Relaxed surfaces of SrBr2 (Pnma)

Miller indices refer to the conventional cell with roughly a = 11.6 Å, b = 4.6 Å, c = 7.9 Å. A slab's termination, or an adsorbate's site, needn't be the most stable one. Unless it was free, the lattice is the bulk crystal's, which may come from another functional.

A (100) slab (8 Br and 4 Sr atoms), relaxed in r2SCAN:
12
Lattice="4.7427 0 0 0 7.8122 0 0 0 24.2897" pbc="T T F"
Br 3.557 4.758 7.759
Br 3.557 0.985 7.859
Sr 1.186 2.902 8.536
Sr 3.557 6.727 10.189
Br 1.186 4.877 10.84
Br 1.186 0.899 10.905
Br 3.557 2.935 13.45
Br 3.557 6.913 13.385
Sr 1.186 1.085 14.1
Sr 3.557 4.91 15.754
Br 1.186 6.828 16.431
Br 1.186 3.055 16.53

A (101) slab (16 Br and 8 Sr atoms), relaxed in r2SCAN:
24
Lattice="4.7427 0 0 0 13.8086 0 0 0 28.3656" pbc="T T F"
Br 1.186 9.182 7.387
Sr 3.557 9.894 9.009
Br 3.557 12.966 9.213
Br 1.186 2.693 9.535
Br 3.557 7.24 10.772
Sr 3.557 4.066 10.954
Br 1.186 10.469 11.082
Sr 1.186 13.672 11.056
Br 3.557 1.389 12.434
Br 1.186 4.863 12.736
Sr 1.186 7.93 12.874
Br 1.186 12.83 14.125
Br 3.557 9.269 14.24
Sr 3.557 0.36 15.491
Br 3.557 3.428 15.63
Br 1.186 6.902 15.932
Sr 3.557 8.427 17.31
Br 3.557 11.63 17.283
Sr 1.186 4.225 17.412
Br 1.186 1.051 17.594
Br 3.557 5.597 18.83
Br 1.186 9.133 19.152
Sr 1.186 12.205 19.356
Br 3.557 12.917 20.978

A (201) slab (24 Br and 12 Sr atoms), relaxed in r2SCAN:
36
Lattice="4.7427 0 0 0 19.3331 0 0 0 28.264" pbc="T T F"
Br 3.557 4.677 7.789
Br 1.186 0.051 7.965
Br 1.186 11.777 8.272
Br 3.557 15.97 8.794
Sr 3.557 1.79 8.901
Sr 1.186 5.856 9.487
Sr 3.557 12.989 9.59
Br 3.557 7.772 10.05
Sr 1.186 17.215 10.336
Br 1.186 3.002 10.448
Br 3.557 19.096 11.17
Br 1.186 14.219 11.346
Br 3.557 11.173 12.163
Br 1.186 6.119 12.616
Sr 3.557 8.141 13.151
Br 1.186 17.4 13.508
Br 3.557 2.816 13.654
Sr 1.186 12.444 13.898
Sr 3.557 19.124 14.366
Br 1.186 9.42 14.61
Br 3.557 14.168 14.756
Sr 1.186 4.094 15.113
Br 3.557 6.116 15.648
Br 1.186 1.062 16.101
Br 3.557 17.349 16.918
Br 1.186 12.473 17.094
Br 3.557 9.233 17.816
Sr 3.557 14.353 17.928
Br 1.186 4.464 18.214
Sr 1.186 18.579 18.674
Sr 3.557 6.379 18.777
Sr 1.186 10.445 19.363
Br 1.186 15.598 19.47
Br 3.557 0.458 19.992
Br 3.557 12.184 20.299
Br 1.186 7.558 20.475

A (301) slab (24 Br and 12 Sr atoms), relaxed in r2SCAN:
36
Lattice="4.7427 0 0 0 26.0562 0 0 0 25.6617" pbc="T T F"
Br 3.557 23.367 7.797
Br 1.186 19.178 8.281
Br 3.557 12.829 8.531
Br 3.557 0.911 9.012
Sr 1.186 24.941 9.104
Br 1.186 8.197 9.318
Sr 3.557 20.662 9.307
Sr 3.557 10.081 9.986
Sr 1.186 14.243 10.063
Br 3.557 16.144 10.548
Br 3.557 4.799 10.667
Br 1.186 22.272 10.705
Br 1.186 11.487 11.324
Sr 1.186 6.321 11.934
Br 1.186 26.034 11.927
Sr 3.557 1.934 11.969
Br 3.557 19.602 12.269
Br 3.557 8.295 12.491
Br 1.186 14.837 13.171
Br 1.186 3.53 13.393
Sr 3.557 16.811 13.727
Sr 1.186 21.198 13.693
Br 3.557 23.154 13.735
Br 3.557 11.645 14.338
Br 3.557 0.859 14.957
Br 1.186 18.333 14.995
Br 1.186 6.988 15.114
Sr 3.557 8.889 15.599
Sr 1.186 13.051 15.675
Br 3.557 14.935 16.344
Sr 1.186 2.47 16.354
Sr 3.557 24.247 16.558
Br 1.186 22.22 16.65
Br 1.186 10.303 17.131
Br 3.557 3.954 17.381
Br 1.186 25.821 17.865
